Relaxed crystal structures

Hg4In3 (P-1), relaxed in r2SCAN:
{"group": "P-1", "cell": {"a": 3.636, "b": 4.359, "c": 12.708, "alpha": 95.98, "beta": 102.27, "gamma": 70}, "sites": [["Hg", "2i", 0.2862, 0.2857, 0.4287], ["Hg", "2i", 0.4331, 0.4279, 0.1421], ["In", "1a", 0, 0, 0], ["In", "2i", 0.1351, 0.145, 0.7145]]}

CaHg5In2 (I4/mmm), relaxed in r2SCAN:
{"group": "I4/mmm", "cell": {"a": 4.723, "c": 17.982}, "sites": [["Ca", "2a", 0, 0, 0], ["Hg", "2b", 0, 0, 0.5], ["Hg", "8g", 0, 0.5, 0.1252], ["In", "4e", 0, 0, 0.2459]]}

LuHgIn (P-62m), relaxed in r2SCAN:
{"group": "P-62m", "cell": {"a": 7.456, "c": 4.413}, "sites": [["Lu", "3g", 0.5837, 0, 0.5], ["In", "3f", 0.2567, 0, 0], ["Hg", "2c", "1/3", "2/3", 0], ["Hg", "1b", 0, 0, 0.5]]}

MgHgIn (P-62m), relaxed in r2SCAN:
{"group": "P-62m", "cell": {"a": 7.887, "c": 3.796}, "sites": [["Mg", "3g", 0.6202, 0, 0.5], ["In", "3f", 0.2825, 0, 0], ["Hg", "2c", "1/3", "2/3", 0], ["Hg", "1b", 0, 0, 0.5]]}

NaHgIn (P-6m2), relaxed in r2SCAN:
{"group": "P-6m2", "cell": {"a": 5.022, "c": 3.421}, "sites": [["Na", "1a", 0, 0, 0], ["Hg", "1d", "1/3", "2/3", 0.5], ["In", "1f", "2/3", "1/3", 0.5]]}

NaHgIn (Pnma), relaxed in r2SCAN:
{"group": "Pnma", "cell": {"a": 7.59, "b": 4.755, "c": 8.611}, "sites": [["Na", "4c", 0.0205, 0.25, 0.6759], ["Hg", "4c", 0.2745, 0.25, 0.3661], ["In", "4c", 0.1563, 0.25, 0.051]]}

NaHg2In2 (I4/mmm), relaxed in r2SCAN:
{"group": "I4/mmm", "cell": {"a": 4.516, "c": 13.263}, "sites": [["Na", "2a", 0, 0, 0], ["Hg", "4e", 0, 0, 0.396], ["In", "4d", 0, 0.5, 0.25]]}

LuHgIn (P63mc), relaxed in PBEsol:
{"group": "P6_3mc", "cell": {"a": 4.715, "c": 7.223}, "sites": [["Lu", "2a", 0, 0, 0], ["Hg", "2b", "1/3", "2/3", 0.1861], ["In", "2b", "1/3", "2/3", 0.7782]]}
